Relaxed structures: P-4m2 InGaP2(100) [zincblende (110)] on F-43m InP(110)

1 cell of InGaP2(100) on 1 of InP(110), with [010] along [1-10]; the film is strained by +4.5% and +3.1% in the plane and −1.8% along its normal. The learned potential PET-MAD placed the film on the substrate, for up to three pairs of terminations. DFT then relaxed up to 6 Å on each side of the interface, with the rest of the substrate held and the rest of the film rigid, and the same atoms of each slab alone.

The strained slab of P-4m2 InGaP2(100) [zincblende (110)] alone (6 Ga, 6 In and 12 P atoms), relaxed in r2SCAN+rVV10:
24
Lattice="4.162 0 0 0 5.886 0 0 0 35.84" pbc="T T F"
P 4.154 1.587 6.993
Ga 2.073 2.601 7.674
In 4.155 0.037 9.048
P 2.075 4.399 9.197
P 4.157 1.647 11.084
Ga 2.076 2.97 11.144
In 4.154 0.033 13.072
P 2.075 4.371 13.072
P 4.156 1.676 15.028
Ga 2.072 2.987 15.028
In 4.154 0.033 16.984
P 2.075 4.371 16.984
P 4.156 1.676 18.939
Ga 2.072 2.987 18.939
In 4.154 0.033 20.895
P 2.075 4.371 20.895
P 4.156 1.676 22.851
Ga 2.072 2.987 22.851
In 4.16 0.023 24.783
P 2.079 4.345 24.81
P 0.002 1.661 26.801
Ga 2.083 2.969 26.803
In 4.159 5.511 28.292
P 2.08 4.207 28.837

The interface (6 Ga, 17 In and 23 P atoms), relaxed in r2SCAN+rVV10:
46
Lattice="4.162 0 0 0 5.886 0 0 0 60.48" pbc="T T F"
P 2.079 4.235 7.848
In 4.16 5.468 8.509
In 2.084 2.93 10.069
P 0.002 1.466 10.168
P 2.082 4.383 12.202
In 0.002 5.865 12.262
P 0 1.472 14.309
In 2.081 2.943 14.309
In 0 0 16.39
P 2.081 4.415 16.39
P 0 1.472 18.471
In 2.081 2.943 18.471
In 0 0 20.552
P 2.081 4.415 20.552
P 0 1.472 22.633
In 2.081 2.943 22.633
In 4.153 0.002 24.714
P 2.072 4.418 24.7
P 4.145 1.468 26.797
In 2.064 2.941 26.768
P 2.054 4.412 28.837
In 4.136 0.004 28.891
In 2.047 2.963 30.931
P 4.127 1.46 30.997
Ga 4.123 0.05 32.909
P 2.042 4.63 32.861
P 4.118 1.439 34.848
In 2.038 2.984 34.821
Ga 4.112 0.043 36.783
P 2.034 4.618 36.783
P 4.115 1.426 38.738
In 2.033 2.974 38.738
Ga 4.112 0.043 40.694
P 2.034 4.618 40.694
P 4.115 1.426 42.65
In 2.033 2.974 42.65
Ga 4.112 0.043 44.605
P 2.034 4.618 44.605
P 4.115 1.426 46.561
In 2.033 2.974 46.561
Ga 4.118 0.022 48.487
P 2.039 4.584 48.546
P 4.123 1.45 50.432
In 2.044 2.972 50.577
Ga 4.119 5.558 51.971
P 2.041 4.526 52.632

The strained slab of P-4m2 InGaP2(100) [zincblende (110)] alone (6 Ga, 6 In and 12 P atoms), relaxed in r2SCAN+rVV10:
24
Lattice="4.162 0 0 0 5.886 0 0 0 35.84" pbc="T T F"
P 4.111 1.275 7.008
In 2.03 2.579 7.549
Ga 4.114 0.047 9.031
P 2.033 4.618 9.034
P 4.115 1.411 11.034
In 2.034 2.97 11.041
Ga 4.112 0.043 12.989
P 2.034 4.618 12.989
P 4.115 1.426 14.945
In 2.033 2.974 14.945
Ga 4.112 0.043 16.9
P 2.034 4.618 16.9
P 4.115 1.426 18.856
In 2.033 2.974 18.856
Ga 4.112 0.043 20.811
P 2.034 4.618 20.811
P 4.115 1.426 22.767
In 2.033 2.974 22.767
Ga 4.118 0.022 24.694
P 2.039 4.584 24.752
P 4.123 1.45 26.639
In 2.044 2.972 26.783
Ga 4.119 5.558 28.177
P 2.041 4.526 28.838
